Relaxed point defects in HgS (P3121)

Each is one defect in a periodic cell, named by the atoms that it adds and removes. Nearby atoms may have rearranged, and its site needn't be the most stable one. Unless it was free, the lattice is the bulk crystal's, which may come from another functional.

One interstitial H atom (HHg27S27, charge +1), loosely relaxed in r2SCAN+rVV10:
55
Lattice="6.2409 -3.6032 -9.5328 0 7.2064 -9.5328 6.2409 3.6032 9.5328" pbc="T T T"
Hg 5.048 3.644 -15.919
S 3.162 5.391 -14.328
Hg 6.758 2.369 -12.801
H 8.64 4.36 -11.806
S 6.262 0.04 -11.145
S 4.179 3.582 -11.121
S 8.122 3.41 -11.022
Hg 4.763 1.067 -9.573
Hg 2.709 4.628 -9.529
Hg 6.873 4.964 -9.483
S 9.275 5.38 -8.072
S 5.231 -1.8 -7.998
S 3.142 1.779 -7.958
S 7.332 1.775 -7.988
S 1.031 5.354 -7.964
S 5.113 5.415 -7.852
Hg 2.989 0 -6.352
Hg 7.056 -0.011 -6.399
Hg 0.896 3.569 -6.367
Hg 5.036 3.56 -6.354
Hg 9.116 3.59 -6.448
Hg 2.953 7.163 -6.308
Hg 7.113 7.22 -6.348
S 11.351 5.369 -4.913
S 7.306 -1.772 -4.777
S 1.078 1.782 -4.777
S 5.246 1.77 -4.777
S 9.405 1.84 -4.808
S 7.286 5.407 -4.778
S 5.233 8.991 -4.774
S 3.057 5.395 -4.68
Hg 8.96 -0.725 -3.385
Hg 4.787 -1.104 -3.167
Hg 2.696 2.517 -3.156
Hg 6.864 2.632 -3.232
Hg 11.027 2.615 -3.212
Hg 4.778 6.15 -3.183
Hg 8.915 6.201 -3.192
S 2.102 -0.052 -1.571
S 10.406 0.04 -1.626
S 8.328 3.589 -1.589
S 6.239 7.164 -1.571
S 6.276 -0.104 -1.536
S 4.201 3.476 -1.536
Hg 0.643 0.981 0.013
Hg 4.805 1.012 0.025
Hg 8.942 1.102 -0.04
Hg 6.862 4.641 -0.01
Hg 4.78 8.222 0
Hg 2.788 4.426 0.145
S 3.143 1.725 1.611
S 7.299 1.791 1.576
S 5.225 5.372 1.589
Hg 5.117 3.581 3.178
Hg 6.853 2.563 6.356

One interstitial H atom (HHg27S27, charge -1), loosely relaxed in r2SCAN+rVV10:
55
Lattice="6.2409 -3.6032 -9.5328 0 7.2064 -9.5328 6.2409 3.6032 9.5328" pbc="T T T"
Hg 5.061 3.648 -15.879
S 3.193 5.393 -14.319
S 5.169 1.877 -14.241
Hg 6.83 2.678 -12.717
S 6.261 0.012 -11.095
S 8.314 3.618 -11.078
S 4.13 3.587 -11.028
Hg 6.907 -2.177 -9.729
Hg 2.643 4.838 -9.58
Hg 4.746 1.095 -9.514
Hg 6.827 4.656 -9.503
H 0.801 6.794 -8.753
S 7.298 1.806 -7.955
S 0.989 5.669 -7.977
S 5.213 -1.737 -7.916
S 3.094 1.854 -7.908
S 5.191 5.418 -7.92
S 9.39 5.397 -7.926
Hg 2.989 0.006 -6.366
Hg 7.117 0.017 -6.352
Hg 1.079 3.485 -6.299
Hg 4.985 3.61 -6.339
Hg 9.263 3.602 -6.339
Hg 2.932 7.197 -6.314
Hg 7.119 7.2 -6.338
S 7.358 -1.78 -4.762
S 5.257 1.799 -4.774
S 9.399 1.792 -4.775
S 7.313 5.397 -4.76
S 5.215 8.939 -4.779
S 3.148 5.377 -4.725
Hg 11.159 2.497 -3.271
Hg 8.975 -0.997 -3.155
Hg 6.876 2.605 -3.179
Hg 4.782 6.223 -3.165
Hg 8.976 6.189 -3.198
Hg 4.749 -0.984 -3.148
Hg 2.668 2.474 -3.15
S 6.26 -0.003 -1.553
S 4.16 3.561 -1.606
S 2.175 -0.086 -1.512
S 10.461 -0.005 -1.538
S 8.357 3.584 -1.55
S 6.275 7.162 -1.502
Hg 4.773 1.079 0.002
Hg 8.981 1.077 0.018
Hg 2.765 4.66 0.039
Hg 6.835 4.664 -0.029
Hg 4.789 8.218 0.045
S 5.132 5.317 1.536
S 3.124 1.802 1.597
S 7.315 1.788 1.604
Hg 5.005 3.534 3.158
S 7.228 5.043 5.036
Hg 6.937 2.639 6.245

One interstitial H atom (HHg27S27, atomic moments summing to 0.7 μB), loosely relaxed in r2SCAN+rVV10:
55
Lattice="6.2409 -3.6032 -9.5328 0 7.2064 -9.5328 6.2409 3.6032 9.5328" pbc="T T T"
Hg 4.943 3.688 -15.866
S 5.272 1.775 -14.4
Hg 6.909 2.527 -12.743
S 4.299 3.512 -11.243
S 6.244 -0.011 -11.096
S 8.347 3.61 -11.099
Hg 2.949 4.942 -9.763
Hg 6.853 -2.393 -9.57
Hg 8.911 1.075 -9.555
Hg 4.752 1.151 -9.564
Hg 10.875 4.623 -9.632
Hg 6.876 4.715 -9.55
H 0.44 5.897 -8.203
S 5.186 -1.742 -7.955
S 7.283 1.822 -7.951
S 3.096 1.89 -7.961
S 5.199 5.438 -7.982
S 9.349 5.418 -7.965
S 1.481 5.221 -7.731
Hg 7.09 0.012 -6.366
Hg 2.932 0.08 -6.357
Hg 5.036 3.647 -6.369
Hg 9.12 3.596 -6.383
Hg 7.116 7.269 -6.354
Hg 3.063 7.304 -6.223
S 3.179 -1.784 -4.81
S 7.306 -1.8 -4.784
S 5.245 1.828 -4.798
S 9.375 1.798 -4.787
S 7.297 5.421 -4.818
S 1.147 1.664 -4.657
S 3.231 5.438 -4.691
S 5.253 9.01 -4.746
Hg 8.985 6.136 -3.256
Hg 4.821 -1.014 -3.214
Hg 8.924 -0.992 -3.187
Hg 11.002 2.545 -3.164
Hg 2.768 2.634 -3.189
Hg 6.862 2.597 -3.181
Hg 4.883 6.181 -3.107
S 6.265 0.019 -1.576
S 10.408 0.015 -1.571
S 8.344 3.619 -1.577
S 2.117 -0.032 -1.47
S 4.213 3.616 -1.525
S 6.327 7.231 -1.472
Hg 4.824 1.127 0.02
Hg 8.936 1.134 -0.019
Hg 6.976 4.811 0.038
S 3.173 1.841 1.64
S 7.29 1.861 1.587
S 5.22 5.429 1.621
Hg 4.978 3.578 3.171
Hg 6.58 7.056 3.315
Hg 6.92 2.662 6.316
